Relaxed structures from a DFT study of an interstitial O2 molecule in amorphous InGaZnO4 (cooled at 270 K/ps)

They can include metastable forms and reference structures, such as a clean host or a free molecule. Learned potentials proposed many of the starting structures, and made any amorphous part.

A periodic cell (Ga24In24O98Zn24, net moment 2 μB), relaxed in r2SCAN:
170
Lattice="13.0612 0 0 0 13.0612 0 0 0 13.0612" pbc="T T T"
O 4.167 6.125 0.091
Ga 1.252 2.652 0.233
O 2.085 4.344 0.189
In 3.657 8.663 0.16
O 10.751 0.066 0.4
O 6.655 1.84 0.428
O 9.564 5.984 0.357
O 3.533 10.693 0.362
In 7.637 6.844 0.539
O 12.552 2.007 0.582
O 10.823 10.165 0.646
O 8.536 8.838 0.663
Ga 11.835 11.672 0.705
Ga 6.678 3.558 0.915
O 5.659 8.383 0.986
In 11.478 6.136 1.092
O 7.827 12.179 1.125
In 6.885 10.245 1.235
In 5.825 0.19 1.781
O 5.218 4.237 1.841
Ga 11.56 1.104 1.93
O 11.756 7.983 1.868
O 2.322 12.609 2.024
O 1.768 2.691 2.117
O 7.955 3.971 2.174
In 3.195 4.413 2.218
O 11.468 4.485 2.267
O 3.346 8.444 2.334
In 9.944 9.128 2.32
O 5.417 11.248 2.39
O 12.209 12.386 2.39
Zn 8.655 0.051 2.563
O 4.414 1.539 2.584
O 9.87 1.622 2.601
O 6.944 6.795 2.567
O 1.104 10.155 2.635
In 3.444 10.629 2.572
Zn 9.739 3.697 2.68
Ga 5.15 7.685 2.69
Ga 2.661 1.222 2.767
O 1.47 5.452 2.793
Ga 12.884 8.923 2.991
Zn 6.635 4.991 3.146
In 0.157 3.839 3.159
O 8.134 10.074 3.153
O 6.995 0.656 3.492
O 12.377 1.89 3.493
O 4.231 6.24 3.478
In 0.908 12.01 3.56
In 2.296 7.098 3.885
Zn 7.617 8.174 3.919
O 11.426 9.794 3.865
O 9.466 7.873 4.002
Zn 4.938 2.609 4.141
O 5.744 8.697 4.138
O 0.407 7.764 4.252
O 9.444 12.526 4.314
O 1.79 0.85 4.369
O 3.33 3.717 4.392
O 2.915 11.357 4.516
Zn 11.115 11.617 4.507
O 9.709 3.66 4.739
In 9.791 1.51 4.767
O 6.203 4.082 4.781
In 8.069 10.944 5.087
Ga 0.011 1.519 5.236
O 12.695 12.585 5.167
Ga 6.572 0.633 5.277
O 0.092 3.626 5.288
Ga 10.446 8.778 5.278
In 4.592 5.346 5.431
O 4.835 1.181 5.497
Zn 7.957 3.761 5.634
O 2.753 8.537 5.709
O 2.48 5.956 5.777
O 7.99 1.709 5.935
Zn 11.261 3.841 5.966
Ga 5.596 8.732 5.974
Ga 2.986 10.305 6.036
O 9.938 10.442 5.969
In 3.038 0.316 6.066
In 2.053 3.872 6.127
Zn 13.02 8.07 6.061
O 11.338 1.726 6.201
O 11.193 7.484 6.249
O 6.816 12.127 6.219
O 7.419 9.13 6.284
O 5.418 6.982 6.493
O 1.506 1.729 6.722
O 4.697 10.164 6.732
O 12.623 9.869 6.884
Zn 13.045 11.733 6.859
O 1.989 11.626 6.975
Ga 2.473 7.291 7.072
O 4.143 4.185 7.175
O 7.734 4.499 7.39
O 10.709 4.682 7.608
O 0.776 7.448 7.724
Zn 5.592 11.616 7.707
Zn 10.171 11.298 7.761
Zn 7.946 1.302 7.898
Zn 5.978 3.92 7.9
Zn 10.744 6.69 7.881
Ga 8.008 8.774 8.031
O 4.025 12.968 8.049
O 1.376 4.207 8.147
O 6.218 2.028 8.203
O 11.798 12.374 8.19
In 10.991 1.276 8.318
Zn 5.502 6.835 8.424
O 8.999 7.299 8.435
O 9.128 12.938 8.45
O 3.495 6.862 8.542
Ga 1.254 2.202 8.568
Ga 9.124 4.309 8.566
In 0.303 9.294 8.682
O 8.899 10.192 8.729
O 12.513 2.615 8.757
Zn 12.512 4.552 8.763
Ga 4.702 1.419 8.925
O 9.306 2.479 8.917
O 2.414 9.541 8.961
In 3.234 4.724 9.104
O 6.458 8.414 9.075
In 2.404 11.735 9.095
O 3.119 2.519 9.278
O 1.35 0.564 9.522
O 5.435 5.129 9.467
O 11.712 6.131 9.541
O 6.061 11.636 9.585
In 8.114 11.7 9.947
Zn 12.669 12.748 10.049
O 0.516 11.049 10.059
O 8.687 5.022 10.244
In 2.709 7.871 10.235
Zn 8.921 7.011 10.323
O 2.122 5.816 10.634
O 12.738 8.684 10.587
O 11.358 0.937 10.683
O 4.957 1.45 10.749
Zn 9.359 1.716 10.751
Zn 6.727 5.245 10.833
Zn 2.908 1.257 10.881
Ga 6.266 8.596 10.926
Ga 11.841 7.157 11.02
O 3.135 12.089 11.015
O 4.457 8.454 11.245
O 7.963 0.466 11.255
O 10.212 7.978 11.426
In 4.976 11.276 11.444
O 7.266 7.164 11.491
O 9.356 11.062 11.509
O 0.318 3.338 11.576
Ga 0.62 9.934 11.588
Ga 6.269 0.988 11.918
Ga 11.843 2.285 11.909
Ga 1.038 5.06 11.907
O 6.609 10.104 11.947
O 10.138 2.951 12.003
O 1.887 8.676 12.056
Zn 9.198 4.547 12.205
O 4.41 5.481 12.157
Ga 9.71 9.497 12.346
O 12.64 6.156 12.379
O 2.196 1.231 12.626
O 7.168 4.767 12.651
Zn 9.058 12.567 12.745
O 0.324 11.309 12.79
O 5.359 12.737 12.828
In 2.24 12.263 13.007

A periodic cell (Ga24In24O98Zn24, net moment 2 μB), relaxed in HSE06:
170
Lattice="13.0612 0 0 0 13.0612 0 0 0 13.0612" pbc="T T T"
O 4.147 6.067 0.054
In 3.677 8.701 0.148
Ga 1.248 2.642 0.24
O 2.051 4.339 0.213
O 9.578 5.985 0.347
O 10.744 0.053 0.409
O 6.648 1.858 0.439
O 3.494 10.707 0.401
In 7.664 6.836 0.537
O 12.549 1.996 0.583
O 10.812 10.167 0.648
O 8.525 8.842 0.667
Ga 11.834 11.666 0.708
Ga 6.679 3.573 0.923
O 5.64 8.417 1.009
In 11.48 6.139 1.085
O 7.818 12.17 1.139
In 6.863 10.251 1.246
In 5.813 0.191 1.792
O 5.202 4.22 1.844
Ga 11.561 1.098 1.931
O 11.743 7.977 1.869
O 2.294 12.621 2.025
O 1.774 2.687 2.124
O 7.956 3.991 2.176
In 3.191 4.397 2.242
O 11.478 4.503 2.27
O 3.333 8.446 2.332
In 9.937 9.128 2.314
O 5.4 11.258 2.386
O 12.2 12.381 2.393
O 6.929 6.795 2.534
Zn 8.645 0.06 2.571
O 4.406 1.522 2.606
O 9.882 1.621 2.619
O 1.074 10.164 2.625
In 3.433 10.625 2.569
Zn 9.741 3.701 2.691
Ga 5.131 7.696 2.689
Ga 2.654 1.216 2.778
O 1.483 5.436 2.817
Ga 12.874 8.92 2.982
Zn 6.608 4.994 3.133
In 0.157 3.841 3.153
O 8.133 10.071 3.158
O 6.984 0.666 3.486
O 12.4 1.891 3.477
O 4.229 6.248 3.49
In 0.907 12.005 3.554
In 2.295 7.094 3.885
Zn 7.611 8.162 3.883
O 11.411 9.787 3.852
O 9.46 7.872 3.986
O 5.748 8.683 4.143
Zn 4.929 2.604 4.163
O 0.422 7.783 4.245
O 9.44 12.532 4.322
O 1.795 0.837 4.383
O 3.33 3.719 4.407
O 2.898 11.335 4.497
Zn 11.116 11.621 4.473
O 9.704 3.648 4.745
In 9.781 1.507 4.774
O 6.193 4.101 4.784
In 8.08 10.931 5.086
Ga 0.015 1.517 5.216
O 12.7 12.579 5.154
Ga 6.574 0.619 5.265
O 0.101 3.618 5.276
Ga 10.434 8.775 5.259
In 4.588 5.355 5.438
O 4.837 1.16 5.505
Zn 7.945 3.763 5.631
O 2.739 8.539 5.721
O 2.481 5.958 5.774
O 7.982 1.704 5.925
Zn 11.263 3.839 5.957
Ga 5.607 8.732 5.973
Ga 2.994 10.304 6.021
O 9.94 10.437 5.955
In 3.036 0.328 6.083
In 2.05 3.883 6.122
Zn 13.019 8.092 6.057
O 11.34 1.723 6.183
O 11.193 7.503 6.238
O 6.824 12.114 6.191
O 7.417 9.137 6.303
O 5.4 6.991 6.5
O 1.523 1.74 6.718
O 4.699 10.163 6.718
Zn 13.058 11.736 6.85
O 12.634 9.879 6.916
O 2.012 11.627 6.976
Ga 2.473 7.287 7.07
O 4.145 4.201 7.176
O 7.744 4.485 7.395
O 10.718 4.688 7.603
O 0.78 7.457 7.714
Zn 10.187 11.301 7.745
Zn 5.595 11.619 7.685
Zn 7.957 1.332 7.892
Zn 5.979 3.929 7.919
Zn 10.738 6.699 7.869
O 1.39 4.202 8.138
Ga 8.002 8.79 8.051
O 4.03 12.969 8.056
O 6.221 2.038 8.23
O 11.806 12.399 8.174
In 11.008 1.289 8.301
Zn 5.478 6.854 8.434
O 9.004 7.323 8.44
O 9.141 12.957 8.441
O 3.473 6.856 8.547
Ga 1.271 2.207 8.559
Ga 9.136 4.313 8.562
O 12.53 2.612 8.742
In 0.335 9.286 8.685
O 8.905 10.211 8.719
Zn 12.519 4.557 8.759
Ga 4.706 1.418 8.93
O 9.333 2.485 8.906
O 2.426 9.535 9.004
In 3.236 4.727 9.099
O 6.456 8.418 9.1
In 2.407 11.727 9.098
O 3.135 2.528 9.286
O 1.375 0.567 9.51
O 5.433 5.139 9.473
O 11.716 6.141 9.537
O 6.107 11.663 9.559
In 8.149 11.73 9.92
O 0.523 11.055 10.046
Zn 12.684 12.763 10.025
O 8.697 5.028 10.234
Zn 8.937 7.021 10.325
In 2.701 7.842 10.255
O 2.109 5.794 10.633
O 12.757 8.687 10.581
O 11.373 0.945 10.68
Zn 9.385 1.713 10.739
O 4.958 1.391 10.751
Zn 6.743 5.265 10.83
Zn 2.902 1.252 10.881
Ga 6.229 8.568 10.949
Ga 11.856 7.166 11.013
O 3.136 12.061 11.019
O 7.972 0.48 11.258
O 4.456 8.248 11.287
O 10.231 7.99 11.427
In 5.024 11.383 11.388
O 7.291 7.176 11.505
O 9.292 11.041 11.521
O 0.31 3.336 11.588
Ga 0.635 9.945 11.573
Ga 6.289 1.013 11.932
Ga 11.844 2.284 11.916
Ga 1.032 5.05 11.916
O 10.144 2.953 12.001
O 1.907 8.706 12.048
O 6.497 10.084 11.96
Zn 9.199 4.546 12.194
O 4.404 5.338 12.214
O 12.639 6.16 12.377
Ga 9.704 9.491 12.354
O 2.18 1.218 12.622
O 7.174 4.771 12.653
O 0.313 11.314 12.775
Zn 9.045 12.553 12.756
O 5.384 12.755 12.837
In 2.225 12.259 13.015

A periodic cell (Ga24In24O98Zn24, charge -1, net moment 1 μB), relaxed in r2SCAN:
170
Lattice="13.0612 0 0 0 13.0612 0 0 0 13.0612" pbc="T T T"
O 2.052 4.311 0.106
Ga 1.237 2.637 0.204
In 3.625 8.578 0.205
O 10.764 0.066 0.4
O 6.622 1.802 0.404
O 9.558 5.956 0.372
O 3.769 6.396 0.392
O 3.509 10.634 0.388
In 7.629 6.841 0.544
O 12.539 2.022 0.558
O 8.563 8.822 0.671
O 10.837 10.156 0.656
Ga 11.842 11.667 0.704
Ga 6.671 3.516 0.924
O 5.696 8.433 1.004
In 11.481 6.125 1.089
O 7.859 12.171 1.12
In 6.911 10.245 1.231
In 5.841 0.171 1.768
Ga 11.581 1.111 1.926
O 5.227 4.13 1.908
O 11.761 7.968 1.883
In 3.218 4.592 1.977
O 2.318 12.617 2.012
O 1.808 2.734 2.071
O 7.961 3.92 2.183
O 11.498 4.486 2.284
In 9.957 9.118 2.328
O 3.373 8.493 2.435
O 5.448 11.249 2.403
O 12.219 12.39 2.385
Zn 8.679 0.044 2.56
O 4.42 1.471 2.585
O 9.894 1.619 2.608
O 6.955 6.781 2.567
O 1.092 10.157 2.643
In 3.472 10.646 2.58
Ga 2.656 1.252 2.736
Zn 9.759 3.702 2.679
O 1.492 5.503 2.735
Ga 5.164 7.702 2.692
Ga 12.889 8.914 3.004
In 0.227 3.858 3.146
Zn 6.648 4.976 3.14
O 8.156 10.071 3.159
O 7.021 0.65 3.479
O 12.424 1.905 3.464
O 4.257 6.245 3.469
In 0.92 12.018 3.553
In 2.324 7.112 3.895
Zn 7.633 8.163 3.921
O 11.43 9.789 3.881
O 9.478 7.865 4.018
Zn 4.896 2.653 4.062
O 5.779 8.693 4.152
O 1.794 0.866 4.347
O 0.416 7.749 4.257
O 9.456 12.523 4.32
O 3.307 3.742 4.405
O 2.929 11.377 4.522
Zn 11.125 11.615 4.521
O 9.704 3.662 4.741
In 9.775 1.511 4.769
O 6.207 4.08 4.781
In 8.068 10.95 5.088
Ga 0.022 1.528 5.218
O 12.706 12.587 5.163
Ga 6.556 0.652 5.252
O 0.096 3.64 5.277
Ga 10.451 8.782 5.294
In 4.584 5.329 5.413
O 4.832 1.223 5.472
Zn 7.949 3.76 5.638
O 2.748 8.549 5.725
O 2.485 5.975 5.79
O 7.984 1.706 5.939
In 3.05 0.326 6.039
Zn 11.265 3.84 5.96
Ga 5.608 8.724 5.983
Ga 2.994 10.314 6.039
O 9.936 10.444 5.985
In 2.063 3.876 6.126
Zn 13.032 8.057 6.063
O 11.339 1.725 6.182
O 6.803 12.141 6.199
O 11.197 7.487 6.264
O 7.428 9.133 6.3
O 5.424 6.97 6.487
O 1.505 1.723 6.71
O 4.707 10.163 6.728
O 12.642 9.861 6.882
Zn 13.048 11.727 6.857
O 1.992 11.634 6.97
Ga 2.489 7.303 7.091
O 4.146 4.204 7.194
O 7.722 4.5 7.394
O 10.697 4.667 7.612
O 0.78 7.431 7.727
Zn 5.599 11.618 7.707
Zn 10.145 11.297 7.788
Zn 7.931 1.265 7.899
Zn 5.97 3.91 7.908
Zn 10.747 6.672 7.886
Ga 8.018 8.754 8.038
O 4.028 12.97 8.032
O 1.377 4.198 8.145
O 6.217 2.02 8.216
O 11.786 12.371 8.176
In 10.982 1.271 8.305
Zn 5.529 6.795 8.413
O 9.003 7.274 8.442
O 9.101 12.913 8.482
Ga 1.256 2.194 8.556
Ga 9.105 4.301 8.577
O 3.525 6.882 8.557
O 12.511 2.602 8.728
In 0.31 9.272 8.684
Zn 12.514 4.538 8.767
O 8.898 10.165 8.756
Ga 4.695 1.412 8.928
O 9.296 2.464 8.904
O 2.417 9.532 8.942
In 3.231 4.729 9.122
O 6.475 8.374 9.08
In 2.414 11.726 9.089
O 3.114 2.512 9.277
O 1.348 0.554 9.508
O 5.42 5.112 9.487
O 11.715 6.119 9.543
O 6.032 11.599 9.587
O 0.519 11.045 10.038
In 8.077 11.636 10.001
Zn 12.665 12.741 10.033
O 8.645 4.999 10.254
Zn 8.885 6.972 10.331
In 2.788 7.896 10.258
O 2.085 5.845 10.585
O 12.667 8.715 10.583
O 11.349 0.93 10.663
Zn 9.338 1.681 10.731
O 4.943 1.431 10.752
Zn 2.902 1.224 10.873
Zn 6.622 5.231 10.919
Ga 6.305 8.616 10.928
Ga 11.82 7.16 11.014
O 3.134 12.068 11.017
O 4.478 8.798 11.221
O 7.953 0.429 11.257
O 10.178 7.95 11.433
O 0.278 3.345 11.521
O 7.229 7.145 11.507
In 4.937 11.129 11.458
O 9.447 11.069 11.495
Ga 0.609 9.932 11.568
Ga 6.242 0.912 11.905
Ga 11.823 2.287 11.883
Ga 1.019 5.065 11.852
O 6.761 10.135 11.892
O 10.108 2.926 11.988
O 1.878 8.681 12.019
Zn 9.174 4.529 12.202
Ga 9.72 9.493 12.347
O 4.369 5.936 12.359
O 12.629 6.16 12.367
O 2.162 1.201 12.606
O 7.169 4.744 12.683
Zn 9.082 12.558 12.734
O 0.321 11.302 12.777
O 5.367 12.64 12.813
In 2.251 12.23 13.004

A periodic cell (Ga24In24O98Zn24, charge -1, net moment 1 μB), relaxed in HSE06:
170
Lattice="13.0612 0 0 0 13.0612 0 0 0 13.0612" pbc="T T T"
O 2.046 4.302 0.108
Ga 1.233 2.628 0.202
In 3.618 8.595 0.211
O 10.759 0.05 0.408
O 6.597 1.804 0.407
O 9.577 5.944 0.36
O 3.747 6.414 0.402
O 3.476 10.638 0.407
In 7.665 6.819 0.543
O 12.536 2.012 0.555
O 8.56 8.812 0.683
O 10.827 10.154 0.662
Ga 11.842 11.658 0.71
Ga 6.664 3.519 0.916
O 5.663 8.468 1.028
In 11.486 6.125 1.082
O 7.849 12.161 1.133
In 6.894 10.247 1.237
In 5.825 0.172 1.771
Ga 11.581 1.104 1.924
O 5.207 4.139 1.875
O 11.751 7.959 1.885
In 3.21 4.596 1.952
O 2.304 12.627 2.009
O 1.811 2.734 2.068
O 7.951 3.93 2.172
O 11.506 4.499 2.284
In 9.953 9.115 2.327
O 3.354 8.498 2.448
O 5.431 11.258 2.393
O 12.214 12.388 2.388
O 6.942 6.78 2.532
Zn 8.666 0.048 2.569
O 4.415 1.468 2.603
O 9.903 1.615 2.624
O 1.064 10.168 2.633
In 3.467 10.643 2.579
Ga 2.65 1.252 2.739
Zn 9.754 3.701 2.684
O 1.507 5.485 2.749
Ga 5.147 7.712 2.692
Ga 12.882 8.912 2.998
In 0.228 3.857 3.138
Zn 6.611 4.973 3.114
O 8.157 10.067 3.165
O 12.445 1.905 3.447
O 7.005 0.643 3.475
O 4.257 6.252 3.48
In 0.922 12.018 3.544
In 2.323 7.101 3.898
Zn 7.63 8.148 3.884
O 11.418 9.782 3.871
O 9.475 7.865 4.009
Zn 4.875 2.643 4.097
O 0.431 7.763 4.249
O 5.786 8.679 4.155
O 9.453 12.526 4.328
O 1.8 0.856 4.352
O 3.306 3.743 4.441
O 2.914 11.358 4.506
Zn 11.128 11.618 4.49
O 9.695 3.648 4.742
In 9.767 1.507 4.774
O 6.195 4.096 4.774
In 8.078 10.934 5.089
O 12.713 12.584 5.15
Ga 6.556 0.627 5.245
Ga 0.025 1.527 5.199
O 0.101 3.635 5.263
Ga 10.442 8.781 5.281
In 4.577 5.334 5.42
O 4.833 1.191 5.481
Zn 7.931 3.755 5.63
O 2.729 8.555 5.739
O 2.485 5.98 5.792
O 7.974 1.694 5.928
Zn 11.263 3.839 5.945
Ga 5.62 8.722 5.98
Ga 3 10.315 6.028
O 9.936 10.44 5.976
In 3.043 0.333 6.052
In 2.054 3.889 6.126
Zn 13.037 8.078 6.059
O 11.34 1.723 6.165
O 6.811 12.121 6.184
O 11.203 7.507 6.257
O 7.428 9.134 6.318
O 5.407 6.978 6.493
O 1.517 1.731 6.704
O 4.709 10.158 6.716
Zn 13.058 11.733 6.849
O 12.656 9.872 6.904
O 2.014 11.64 6.971
Ga 2.489 7.305 7.093
O 4.154 4.227 7.203
O 7.733 4.483 7.395
O 10.708 4.67 7.605
O 0.785 7.443 7.722
Zn 5.6 11.607 7.706
Zn 10.146 11.31 7.779
Zn 7.94 1.29 7.893
Zn 5.974 3.918 7.929
Zn 10.746 6.678 7.874
O 4.034 12.969 8.041
O 1.392 4.198 8.138
Ga 8.018 8.765 8.054
O 6.219 2.027 8.239
O 11.788 12.396 8.161
In 11.003 1.286 8.291
Zn 5.512 6.816 8.42
O 9.016 7.297 8.447
Ga 1.278 2.196 8.548
O 9.101 12.926 8.488
Ga 9.119 4.301 8.569
O 3.511 6.89 8.567
O 12.533 2.599 8.717
In 0.33 9.27 8.685
O 8.896 10.185 8.749
Zn 12.523 4.541 8.761
Ga 4.696 1.413 8.931
O 9.324 2.466 8.891
O 2.418 9.536 8.969
In 3.235 4.736 9.117
O 6.491 8.367 9.112
In 2.418 11.722 9.095
O 3.125 2.521 9.279
O 1.373 0.554 9.497
O 5.417 5.125 9.494
O 11.72 6.124 9.541
O 6.053 11.581 9.592
O 0.522 11.049 10.03
In 8.091 11.656 9.986
Zn 12.681 12.753 10.012
O 8.655 5.004 10.239
Zn 8.897 6.978 10.332
In 2.788 7.895 10.27
O 2.096 5.838 10.59
O 12.68 8.717 10.573
O 11.366 0.938 10.656
Zn 9.359 1.665 10.716
O 4.942 1.403 10.752
Zn 2.91 1.216 10.878
Zn 6.638 5.241 10.913
Ga 11.833 7.166 11.008
Ga 6.295 8.607 10.958
O 3.134 12.039 11.024
O 4.47 8.773 11.233
O 7.956 0.433 11.26
O 10.193 7.954 11.437
O 0.271 3.352 11.537
O 7.243 7.148 11.527
O 9.403 11.046 11.503
In 4.948 11.144 11.453
Ga 0.616 9.937 11.557
Ga 6.246 0.908 11.911
Ga 11.824 2.287 11.885
Ga 1.024 5.065 11.855
O 6.719 10.121 11.931
O 10.112 2.918 11.978
O 1.881 8.688 12.017
Zn 9.176 4.517 12.186
O 4.378 5.938 12.421
O 12.635 6.166 12.367
Ga 9.714 9.482 12.358
O 2.144 1.188 12.599
O 7.179 4.733 12.674
Zn 9.07 12.536 12.746
O 0.313 11.299 12.77
O 5.373 12.638 12.815
In 2.236 12.226 13.009

A periodic cell (Ga24In24O98Zn24, charge -2), relaxed in r2SCAN:
170
Lattice="13.0612 0 0 0 13.0612 0 0 0 13.0612" pbc="T T T"
O 2.123 4.304 0.081
In 3.619 8.617 0.148
Ga 1.252 2.646 0.2
O 10.741 0.051 0.43
O 6.596 1.777 0.413
O 9.476 5.968 0.356
O 3.493 10.647 0.432
In 7.511 6.872 0.5
O 12.549 1.993 0.557
O 8.535 8.835 0.658
O 10.836 10.115 0.667
Ga 11.814 11.643 0.722
Ga 6.657 3.482 0.992
O 4.497 6.143 0.959
In 11.414 6.087 1.043
O 5.755 8.545 0.964
O 7.861 12.142 1.139
In 6.915 10.251 1.406
In 5.817 0.155 1.755
Ga 11.583 1.095 1.93
In 3.283 4.645 1.947
O 11.716 7.901 1.894
O 2.203 12.596 1.993
O 1.808 2.737 2.059
O 5.258 3.859 2.165
O 8.003 3.914 2.175
O 11.506 4.466 2.26
In 9.93 9.05 2.316
O 3.349 8.448 2.391
O 12.159 12.349 2.424
O 6.919 6.728 2.526
Ga 5.091 7.536 2.519
O 5.426 11.281 2.491
Zn 8.667 0.067 2.555
O 4.346 1.323 2.599
O 9.903 1.61 2.629
O 1.034 10.108 2.616
In 3.47 10.585 2.59
Ga 2.58 1.214 2.716
Zn 9.786 3.681 2.701
O 1.508 5.485 2.724
Ga 12.855 8.855 2.996
In 0.248 3.861 3.138
Zn 6.716 4.944 3.198
O 8.164 10.048 3.192
O 7.016 0.716 3.449
O 12.437 1.9 3.448
O 4.232 6.204 3.571
In 0.896 11.957 3.561
Zn 4.887 2.662 3.939
In 2.322 7.089 3.901
Zn 7.565 8.11 3.899
O 11.389 9.74 3.87
O 9.418 7.823 4.019
O 5.713 8.614 4.052
O 0.399 7.705 4.254
O 9.429 12.511 4.318
O 1.759 0.837 4.354
Zn 11.106 11.597 4.432
O 3.288 3.683 4.463
O 2.873 11.325 4.49
In 9.76 1.493 4.787
O 9.703 3.649 4.761
O 6.241 4.086 4.839
In 8.058 10.936 5.105
O 12.667 12.567 5.147
Ga 6.544 0.68 5.222
Ga 0.01 1.505 5.203
O 0.073 3.632 5.272
Ga 10.404 8.754 5.28
O 4.828 1.254 5.443
In 4.568 5.276 5.436
Zn 7.959 3.752 5.685
O 2.712 8.538 5.73
O 2.443 5.952 5.815
Ga 5.56 8.693 5.885
In 3.047 0.364 6.025
O 7.982 1.692 5.961
Zn 11.266 3.826 5.974
Ga 2.958 10.306 6.039
O 9.917 10.418 5.985
In 2.032 3.863 6.139
Zn 13.006 8.039 6.051
O 11.335 1.709 6.183
O 7.394 9.102 6.235
O 6.782 12.156 6.156
O 11.168 7.473 6.259
O 5.397 6.957 6.46
O 1.476 1.717 6.717
O 4.7 10.16 6.656
Zn 13.021 11.722 6.841
O 12.639 9.851 6.852
O 1.973 11.654 6.941
Ga 2.456 7.29 7.093
O 4.129 4.196 7.236
O 7.709 4.493 7.437
O 10.678 4.644 7.627
Zn 5.572 11.624 7.637
O 0.743 7.417 7.728
Zn 10.114 11.291 7.784
Zn 7.906 1.219 7.923
Zn 5.952 3.889 7.922
Zn 10.731 6.651 7.883
Ga 7.995 8.722 7.974
O 3.989 12.987 8.006
O 6.208 2.005 8.232
O 1.353 4.179 8.166
O 11.766 12.36 8.171
In 10.959 1.256 8.302
Zn 5.502 6.754 8.368
O 8.991 7.263 8.437
O 9.097 12.893 8.497
Ga 1.24 2.186 8.564
Ga 9.093 4.277 8.61
O 3.506 6.89 8.555
O 12.487 2.587 8.744
In 0.286 9.267 8.663
O 8.845 10.146 8.711
Zn 12.497 4.525 8.795
Ga 4.693 1.382 8.947
O 9.28 2.442 8.927
O 2.395 9.548 8.874
O 6.446 8.34 8.981
In 3.204 4.73 9.138
In 2.388 11.736 9.068
O 3.104 2.498 9.293
O 1.323 0.552 9.515
O 5.387 5.105 9.501
O 6.013 11.757 9.494
O 11.685 6.106 9.551
O 0.49 11.054 9.994
In 8.04 11.552 10.038
Zn 12.638 12.746 10.035
In 2.793 7.942 10.239
O 8.616 4.984 10.279
Zn 8.864 6.956 10.33
O 2.052 5.88 10.554
O 12.595 8.741 10.555
O 11.346 0.939 10.688
O 4.942 1.429 10.773
Zn 9.351 1.649 10.752
Ga 6.302 8.618 10.81
Zn 2.892 1.219 10.877
Zn 6.589 5.202 10.927
Ga 11.802 7.164 11.009
O 3.128 12.068 11.001
O 4.496 8.946 11.107
O 7.963 0.402 11.271
In 4.977 11.146 11.337
O 10.149 7.933 11.437
O 7.161 7.13 11.459
Ga 0.542 9.965 11.529
O 9.539 11.078 11.474
O 0.272 3.384 11.564
O 6.898 10.181 11.564
Ga 6.255 0.887 11.903
Ga 11.823 2.306 11.899
Ga 1.065 5.111 11.885
O 1.864 8.785 11.933
O 10.097 2.93 12.003
Zn 9.103 4.498 12.241
Ga 9.7 9.492 12.343
O 12.632 6.182 12.369
O 2.163 1.192 12.609
O 7.08 4.703 12.704
O 0.271 11.332 12.743
Zn 9.076 12.521 12.734
O 3.816 6.622 12.804
O 5.429 12.561 12.781
In 2.23 12.209 12.992
